Relaxed surfaces of Cu7Pd6 (I4/mmm)

Miller indices refer to the conventional cell with roughly a = 3.0 Å, c = 38.5 Å. A slab's termination, or an adsorbate's site, needn't be the most stable one. Unless it was free, the lattice is the bulk crystal's, which may come from another functional.

A (110) slab (28 Cu and 24 Pd atoms), relaxed in r2SCAN:
52
Lattice="4.2445 0 0 -2.1222 18.9 0 0 0 20.6467" pbc="T T F"
Cu 0 8.815 7.149
Cu 2.122 10.085 7.149
Cu 0 0 7.187
Pd 2.122 1.476 7.174
Cu 0 2.947 7.18
Pd 2.122 4.423 7.169
Cu 0 5.888 7.166
Pd 2.122 7.377 7.165
Pd 0 11.523 7.165
Cu 2.122 13.012 7.166
Pd 0 14.477 7.169
Cu 2.122 15.953 7.18
Pd 0 17.424 7.174
Cu 2.122 5.889 9.246
Cu 0 13.011 9.246
Cu 2.122 0 9.253
Pd 0 1.479 9.28
Cu 2.122 2.95 9.252
Pd 0 4.428 9.277
Pd 0 7.361 9.267
Cu 2.122 8.822 9.259
Cu 0 10.078 9.259
Pd 2.122 11.539 9.267
Pd 2.122 14.472 9.277
Cu 0 15.95 9.252
Pd 2.122 17.421 9.28
Cu 0 0 11.394
Pd 2.122 1.479 11.367
Cu 0 2.95 11.395
Pd 2.122 4.428 11.37
Cu 0 5.889 11.401
Pd 2.122 7.361 11.379
Cu 0 8.822 11.388
Cu 2.122 10.078 11.388
Pd 0 11.539 11.379
Cu 2.122 13.011 11.401
Pd 0 14.472 11.37
Cu 2.122 15.95 11.395
Pd 0 17.421 11.367
Cu 2.122 0 13.459
Pd 0 1.476 13.473
Cu 2.122 2.947 13.467
Pd 0 4.423 13.478
Cu 2.122 5.888 13.481
Pd 0 7.377 13.481
Cu 2.122 8.815 13.497
Cu 0 10.085 13.497
Pd 2.122 11.523 13.481
Cu 0 13.012 13.481
Pd 2.122 14.477 13.478
Cu 0 15.953 13.467
Pd 2.122 17.424 13.473

A (110) slab with H added as an adsorbate (56 Cu, 1 H and 48 Pd atoms), relaxed in r2SCAN with the first 52 atoms held:
105
Lattice="8.489 0 0 -2.1222 18.9 0 0 0 20.6467" pbc="T T F"
Cu 0 0 5.937
Cu 4.244 0 5.937
Pd 2.122 1.476 5.924
Pd 6.367 1.476 5.924
Cu 0 2.947 5.93
Cu 4.244 2.947 5.93
Pd 2.122 4.423 5.919
Pd 6.367 4.423 5.919
Cu 0 5.888 5.916
Cu 4.244 5.888 5.916
Pd 2.122 7.377 5.915
Pd 6.367 7.377 5.915
Cu 0 8.815 5.899
Cu 4.244 8.815 5.899
Cu 2.122 10.085 5.899
Cu 6.367 10.085 5.899
Pd 0 11.523 5.915
Pd 4.244 11.523 5.915
Cu 2.122 13.012 5.916
Cu 6.367 13.012 5.916
Pd 0 14.477 5.919
Pd 4.244 14.477 5.919
Cu 2.122 15.953 5.93
Cu 6.367 15.953 5.93
Pd 0 17.424 5.924
Pd 4.244 17.424 5.924
Cu 2.122 0 8.003
Cu 6.367 0 8.003
Pd 0 1.479 8.03
Pd 4.244 1.479 8.03
Cu 2.122 2.95 8.002
Cu 6.367 2.95 8.002
Pd 0 4.428 8.027
Pd 4.244 4.428 8.027
Cu 2.122 5.889 7.996
Cu 6.367 5.889 7.996
Pd 0 7.361 8.017
Pd 4.244 7.361 8.017
Cu 2.122 8.822 8.009
Cu 6.367 8.822 8.009
Cu 0 10.078 8.009
Cu 4.244 10.078 8.009
Pd 2.122 11.539 8.017
Pd 6.367 11.539 8.017
Cu 0 13.011 7.996
Cu 4.244 13.011 7.996
Pd 2.122 14.472 8.027
Pd 6.367 14.472 8.027
Cu 0 15.95 8.002
Cu 4.244 15.95 8.002
Pd 2.122 17.421 8.03
Pd 6.367 17.421 8.03
Cu 4.22 0 10.141
Pd 2.096 1.48 10.12
Pd 6.342 1.476 10.125
Cu -0.024 2.953 10.143
Cu 4.219 2.954 10.143
Pd 2.094 4.431 10.117
Pd 6.34 4.429 10.117
Cu -0.028 5.891 10.148
Cu 4.218 5.891 10.148
Pd 2.094 7.361 10.128
Pd 6.339 7.361 10.129
Cu -0.025 8.822 10.136
Cu 4.219 8.822 10.138
Cu 2.097 10.079 10.138
Cu 6.341 10.078 10.137
Pd -0.03 11.538 10.13
Pd 4.216 11.539 10.128
Cu 2.094 13.008 10.147
Cu 6.338 13.009 10.148
Pd -0.028 14.469 10.116
Pd 4.217 14.471 10.118
Cu 2.097 15.946 10.144
Cu 6.343 15.946 10.143
Pd -0.026 17.421 10.119
Pd 4.22 17.424 10.125
Cu 8.47 0 10.152
Cu 2.04 -0.001 12.219
Pd 4.153 1.481 12.214
Cu 2.038 2.962 12.212
Cu 6.271 2.963 12.217
Pd -0.085 4.423 12.22
Pd 4.16 4.434 12.227
Cu 2.033 5.888 12.231
Cu 6.28 5.889 12.231
Pd -0.088 7.379 12.23
Pd 4.157 7.378 12.232
Cu 2.031 8.815 12.246
Cu 6.274 8.814 12.248
Cu -0.091 10.084 12.247
Cu 4.153 10.086 12.246
Pd 2.034 11.522 12.231
Pd 6.28 11.522 12.23
Cu -0.089 13.014 12.231
Cu 4.159 13.009 12.23
Pd 2.038 14.466 12.227
Pd 6.281 14.478 12.22
Cu -0.084 15.937 12.211
Cu 4.148 15.939 12.217
Pd 2.032 17.419 12.215
Cu 6.251 0 12.251
Pd -0.085 1.493 12.259
Pd 6.283 17.406 12.258
H 7.842 0 13.004

A (110) slab with H added as an adsorbate (56 Cu, 1 H and 48 Pd atoms), relaxed in r2SCAN with the first 52 atoms held:
105
Lattice="8.489 0 0 -2.1222 18.9 0 0 0 20.6467" pbc="T T F"
Cu 0 0 5.937
Cu 4.244 0 5.937
Pd 2.122 1.476 5.924
Pd 6.367 1.476 5.924
Cu 0 2.947 5.93
Cu 4.244 2.947 5.93
Pd 2.122 4.423 5.919
Pd 6.367 4.423 5.919
Cu 0 5.888 5.916
Cu 4.244 5.888 5.916
Pd 2.122 7.377 5.915
Pd 6.367 7.377 5.915
Cu 0 8.815 5.899
Cu 4.244 8.815 5.899
Cu 2.122 10.085 5.899
Cu 6.367 10.085 5.899
Pd 0 11.523 5.915
Pd 4.244 11.523 5.915
Cu 2.122 13.012 5.916
Cu 6.367 13.012 5.916
Pd 0 14.477 5.919
Pd 4.244 14.477 5.919
Cu 2.122 15.953 5.93
Cu 6.367 15.953 5.93
Pd 0 17.424 5.924
Pd 4.244 17.424 5.924
Cu 2.122 0 8.003
Cu 6.367 0 8.003
Pd 0 1.479 8.03
Pd 4.244 1.479 8.03
Cu 2.122 2.95 8.002
Cu 6.367 2.95 8.002
Pd 0 4.428 8.027
Pd 4.244 4.428 8.027
Cu 2.122 5.889 7.996
Cu 6.367 5.889 7.996
Pd 0 7.361 8.017
Pd 4.244 7.361 8.017
Cu 2.122 8.822 8.009
Cu 6.367 8.822 8.009
Cu 0 10.078 8.009
Cu 4.244 10.078 8.009
Pd 2.122 11.539 8.017
Pd 6.367 11.539 8.017
Cu 0 13.011 7.996
Cu 4.244 13.011 7.996
Pd 2.122 14.472 8.027
Pd 6.367 14.472 8.027
Cu 0 15.95 8.002
Cu 4.244 15.95 8.002
Pd 2.122 17.421 8.03
Pd 6.367 17.421 8.03
Cu 4.244 0 10.137
Pd 2.122 1.477 10.125
Pd 6.367 1.476 10.125
Cu 0 2.952 10.137
Cu 4.245 2.953 10.147
Pd 2.121 4.428 10.118
Pd 6.368 4.428 10.118
Cu 0 5.892 10.149
Cu 4.245 5.89 10.148
Pd 2.123 7.361 10.128
Pd 6.367 7.361 10.129
Cu 0 8.822 10.137
Cu 4.244 8.822 10.138
Cu 2.122 10.078 10.138
Cu 6.366 10.078 10.137
Pd 0 11.539 10.129
Pd 4.244 11.539 10.128
Cu 2.122 13.01 10.148
Cu 6.367 13.008 10.149
Pd -0.001 14.472 10.118
Pd 4.245 14.472 10.118
Cu 2.122 15.947 10.147
Cu 6.367 15.948 10.137
Pd 0 17.424 10.125
Pd 4.245 17.423 10.125
Cu 0 0 10.156
Cu 2.117 0.001 12.243
Cu 6.372 -0.001 12.243
Pd 4.245 1.469 12.216
Cu 2.136 2.959 12.219
Cu 6.354 2.961 12.218
Pd 0.001 4.415 12.217
Pd 4.244 4.435 12.229
Cu 2.12 5.889 12.231
Cu 6.37 5.888 12.232
Pd 0 7.378 12.232
Pd 4.245 7.377 12.233
Cu 2.123 8.814 12.248
Cu 6.366 8.814 12.248
Cu 0 10.086 12.248
Cu 4.244 10.086 12.248
Pd 2.122 11.523 12.233
Pd 6.367 11.522 12.232
Cu -0.003 13.012 12.232
Cu 4.247 13.011 12.231
Pd 2.122 14.465 12.229
Pd 6.366 14.485 12.217
Cu 0.013 15.939 12.218
Cu 4.231 15.941 12.219
Pd 2.122 17.431 12.216
Pd -0.001 1.505 12.26
Pd 6.368 17.395 12.26
H 0 0 13.086

A (110) slab with H added as an adsorbate (56 Cu, 1 H and 48 Pd atoms), relaxed in r2SCAN with the first 52 atoms held:
105
Lattice="8.489 0 0 -2.1222 18.9 0 0 0 20.6467" pbc="T T F"
Cu 0 0 5.937
Cu 4.244 0 5.937
Pd 2.122 1.476 5.924
Pd 6.367 1.476 5.924
Cu 0 2.947 5.93
Cu 4.244 2.947 5.93
Pd 2.122 4.423 5.919
Pd 6.367 4.423 5.919
Cu 0 5.888 5.916
Cu 4.244 5.888 5.916
Pd 2.122 7.377 5.915
Pd 6.367 7.377 5.915
Cu 0 8.815 5.899
Cu 4.244 8.815 5.899
Cu 2.122 10.085 5.899
Cu 6.367 10.085 5.899
Pd 0 11.523 5.915
Pd 4.244 11.523 5.915
Cu 2.122 13.012 5.916
Cu 6.367 13.012 5.916
Pd 0 14.477 5.919
Pd 4.244 14.477 5.919
Cu 2.122 15.953 5.93
Cu 6.367 15.953 5.93
Pd 0 17.424 5.924
Pd 4.244 17.424 5.924
Cu 2.122 0 8.003
Cu 6.367 0 8.003
Pd 0 1.479 8.03
Pd 4.244 1.479 8.03
Cu 2.122 2.95 8.002
Cu 6.367 2.95 8.002
Pd 0 4.428 8.027
Pd 4.244 4.428 8.027
Cu 2.122 5.889 7.996
Cu 6.367 5.889 7.996
Pd 0 7.361 8.017
Pd 4.244 7.361 8.017
Cu 2.122 8.822 8.009
Cu 6.367 8.822 8.009
Cu 0 10.078 8.009
Cu 4.244 10.078 8.009
Pd 2.122 11.539 8.017
Pd 6.367 11.539 8.017
Cu 0 13.011 7.996
Cu 4.244 13.011 7.996
Pd 2.122 14.472 8.027
Pd 6.367 14.472 8.027
Cu 0 15.95 8.002
Cu 4.244 15.95 8.002
Pd 2.122 17.421 8.03
Pd 6.367 17.421 8.03
Cu 4.235 0 10.143
Cu 8.48 0 10.143
Pd 2.113 1.477 10.115
Pd 6.358 1.477 10.118
Cu -0.01 2.947 10.143
Cu 4.234 2.947 10.144
Pd 2.112 4.426 10.121
Pd 6.355 4.424 10.116
Cu -0.008 5.882 10.143
Cu 4.228 5.887 10.146
Pd 2.109 7.371 10.145
Pd 6.357 7.355 10.13
Cu -0.019 8.828 10.147
Cu 4.235 8.822 10.135
Cu 2.116 10.08 10.138
Cu 6.352 10.08 10.134
Pd -0.011 11.536 10.136
Pd 4.234 11.545 10.129
Cu 6.358 13.015 10.15
Pd -0.006 14.471 10.118
Pd 4.235 14.475 10.116
Cu 2.113 15.954 10.142
Cu 6.359 15.95 10.143
Pd -0.009 17.422 10.117
Pd 4.237 17.422 10.116
Cu 2.113 13.008 10.158
Cu 2.118 0.002 12.21
Pd -0.01 1.473 12.225
Pd 4.24 1.474 12.226
Cu 2.114 2.939 12.218
Cu 6.358 2.95 12.218
Pd -0.005 4.415 12.228
Pd 4.228 4.418 12.229
Cu 2.111 5.887 12.237
Cu 6.351 5.864 12.235
Pd -0.03 7.347 12.222
Pd 4.239 7.366 12.223
Cu 6.36 8.815 12.233
Cu 4.249 10.082 12.243
Pd 6.363 11.527 12.224
Cu -0.002 13.027 12.231
Cu 4.247 13.028 12.226
Pd 2.122 14.478 12.222
Pd 6.368 14.482 12.23
Cu 0 15.954 12.218
Cu 4.244 15.955 12.218
Pd 2.118 17.426 12.224
Pd 6.366 17.425 12.224
Cu 4.24 18.896 12.212
Cu 2.108 8.795 12.283
Cu -0.014 10.089 12.3
Pd 2.13 11.53 12.275
H 1.507 10.139 13.159

A (110) slab with CO added as an adsorbate (1 C, 56 Cu, 1 O and 48 Pd atoms), relaxed in r2SCAN with the first 52 atoms held:
106
Lattice="8.489 0 0 -2.1222 18.9 0 0 0 20.6467" pbc="T T F"
Cu 0 0 5.937
Cu 4.244 0 5.937
Pd 2.122 1.476 5.924
Pd 6.367 1.476 5.924
Cu 0 2.947 5.93
Cu 4.244 2.947 5.93
Pd 2.122 4.423 5.919
Pd 6.367 4.423 5.919
Cu 0 5.888 5.916
Cu 4.244 5.888 5.916
Pd 2.122 7.377 5.915
Pd 6.367 7.377 5.915
Cu 0 8.815 5.899
Cu 4.244 8.815 5.899
Cu 2.122 10.085 5.899
Cu 6.367 10.085 5.899
Pd 0 11.523 5.915
Pd 4.244 11.523 5.915
Cu 2.122 13.012 5.916
Cu 6.367 13.012 5.916
Pd 0 14.477 5.919
Pd 4.244 14.477 5.919
Cu 2.122 15.953 5.93
Cu 6.367 15.953 5.93
Pd 0 17.424 5.924
Pd 4.244 17.424 5.924
Cu 2.122 0 8.003
Cu 6.367 0 8.003
Pd 0 1.479 8.03
Pd 4.244 1.479 8.03
Cu 2.122 2.95 8.002
Cu 6.367 2.95 8.002
Pd 0 4.428 8.027
Pd 4.244 4.428 8.027
Cu 2.122 5.889 7.996
Cu 6.367 5.889 7.996
Pd 0 7.361 8.017
Pd 4.244 7.361 8.017
Cu 2.122 8.822 8.009
Cu 6.367 8.822 8.009
Cu 0 10.078 8.009
Cu 4.244 10.078 8.009
Pd 2.122 11.539 8.017
Pd 6.367 11.539 8.017
Cu 0 13.011 7.996
Cu 4.244 13.011 7.996
Pd 2.122 14.472 8.027
Pd 6.367 14.472 8.027
Cu 0 15.95 8.002
Cu 4.244 15.95 8.002
Pd 2.122 17.421 8.03
Pd 6.367 17.421 8.03
Cu 0.009 0 10.143
Cu 4.241 0 10.14
Pd 2.119 1.481 10.122
Pd 6.368 1.474 10.128
Cu 4.247 2.958 10.141
Pd 2.121 4.429 10.118
Pd 6.372 4.431 10.113
Cu 0.002 5.895 10.148
Cu 4.246 5.891 10.146
Pd 2.125 7.362 10.128
Pd 6.369 7.361 10.13
Cu 0.001 8.821 10.138
Cu 4.246 8.822 10.137
Cu 2.123 10.077 10.137
Cu 6.367 10.079 10.137
Pd 0.002 11.538 10.128
Pd 4.245 11.539 10.129
Cu 2.123 13.009 10.147
Cu 6.368 13.005 10.148
Pd -0.001 14.471 10.117
Pd 4.25 14.469 10.113
Cu 2.126 15.943 10.141
Pd -0.003 17.418 10.123
Pd 4.246 17.428 10.126
Cu 0 2.945 10.157
Cu 6.366 15.955 10.155
Cu 2.167 0.001 12.214
Pd 4.261 1.489 12.208
Cu 2.138 2.959 12.212
Cu 6.376 2.979 12.208
Pd 0.017 4.42 12.22
Pd 4.254 4.435 12.227
Cu 2.135 5.893 12.231
Cu 6.382 5.885 12.231
Pd 0.011 7.377 12.233
Pd 4.26 7.379 12.23
Cu 2.136 8.813 12.248
Cu 6.381 8.816 12.247
Cu 0.014 10.085 12.247
Cu 4.259 10.085 12.248
Pd 2.136 11.519 12.231
Pd 6.379 11.523 12.232
Cu 0.012 13.007 12.231
Cu 4.258 13.013 12.23
Pd 2.131 14.465 12.227
Pd 6.383 14.479 12.219
Cu 0.015 15.939 12.213
Cu 4.253 15.924 12.207
Pd 2.136 17.41 12.209
Cu 6.357 -0.001 12.263
Pd 0.014 1.461 12.307
Pd 6.383 17.438 12.305
C 5.832 18.898 13.615
O 5.75 18.897 14.784

A (110) slab with CO added as an adsorbate (1 C, 56 Cu, 1 O and 48 Pd atoms), relaxed in r2SCAN with the first 52 atoms held:
106
Lattice="8.489 0 0 -2.1222 18.9 0 0 0 20.6467" pbc="T T F"
Cu 0 0 5.937
Cu 4.244 0 5.937
Pd 2.122 1.476 5.924
Pd 6.367 1.476 5.924
Cu 0 2.947 5.93
Cu 4.244 2.947 5.93
Pd 2.122 4.423 5.919
Pd 6.367 4.423 5.919
Cu 0 5.888 5.916
Cu 4.244 5.888 5.916
Pd 2.122 7.377 5.915
Pd 6.367 7.377 5.915
Cu 0 8.815 5.899
Cu 4.244 8.815 5.899
Cu 2.122 10.085 5.899
Cu 6.367 10.085 5.899
Pd 0 11.523 5.915
Pd 4.244 11.523 5.915
Cu 2.122 13.012 5.916
Cu 6.367 13.012 5.916
Pd 0 14.477 5.919
Pd 4.244 14.477 5.919
Cu 2.122 15.953 5.93
Cu 6.367 15.953 5.93
Pd 0 17.424 5.924
Pd 4.244 17.424 5.924
Cu 2.122 0 8.003
Cu 6.367 0 8.003
Pd 0 1.479 8.03
Pd 4.244 1.479 8.03
Cu 2.122 2.95 8.002
Cu 6.367 2.95 8.002
Pd 0 4.428 8.027
Pd 4.244 4.428 8.027
Cu 2.122 5.889 7.996
Cu 6.367 5.889 7.996
Pd 0 7.361 8.017
Pd 4.244 7.361 8.017
Cu 2.122 8.822 8.009
Cu 6.367 8.822 8.009
Cu 0 10.078 8.009
Cu 4.244 10.078 8.009
Pd 2.122 11.539 8.017
Pd 6.367 11.539 8.017
Cu 0 13.011 7.996
Cu 4.244 13.011 7.996
Pd 2.122 14.472 8.027
Pd 6.367 14.472 8.027
Cu 0 15.95 8.002
Cu 4.244 15.95 8.002
Pd 2.122 17.421 8.03
Pd 6.367 17.421 8.03
Pd 2.122 1.478 10.13
Pd 6.374 1.478 10.124
Cu 4.248 2.953 10.143
Pd 2.118 4.426 10.114
Pd 6.38 4.426 10.117
Cu 0.004 5.902 10.146
Cu 4.249 5.887 10.146
Pd 2.129 7.362 10.129
Pd 6.368 7.363 10.127
Cu 0.003 8.822 10.137
Cu 4.247 8.825 10.136
Cu 2.125 10.08 10.137
Cu 6.37 10.079 10.138
Pd 0.003 11.539 10.128
Pd 4.249 11.539 10.128
Cu 2.126 13.008 10.149
Cu 6.371 13.012 10.15
Pd 0.007 14.471 10.12
Pd 4.246 14.471 10.118
Cu 6.371 15.939 10.141
Cu 2.127 15.952 10.141
Pd -0.004 17.424 10.11
Pd 4.258 17.424 10.114
Cu 2.127 18.897 10.142
Cu 0.004 0.032 10.164
Cu 0.004 2.918 10.167
Pd 4.26 1.476 12.213
Cu 2.148 2.983 12.216
Cu 6.383 2.969 12.215
Pd 0.016 4.446 12.214
Pd 4.268 4.434 12.222
Cu 2.146 5.889 12.229
Cu 6.383 5.897 12.23
Pd 0.021 7.382 12.234
Pd 4.263 7.383 12.229
Cu 2.142 8.82 12.246
Cu 6.387 8.816 12.247
Cu 0.02 10.088 12.247
Cu 4.265 10.087 12.246
Pd 2.143 11.523 12.231
Pd 6.386 11.524 12.232
Cu 0.019 13.009 12.232
Cu 4.264 13.013 12.23
Pd 2.138 14.471 12.226
Pd 6.388 14.472 12.229
Cu 4.26 15.942 12.215
Cu 0.023 15.951 12.214
Pd 2.146 17.414 12.217
Pd 6.382 17.403 12.21
Cu 0.026 18.865 12.208
Cu 4.26 18.88 12.208
Pd 0.027 1.474 12.365
C 0.018 1.471 14.246
O 0.019 1.477 15.386
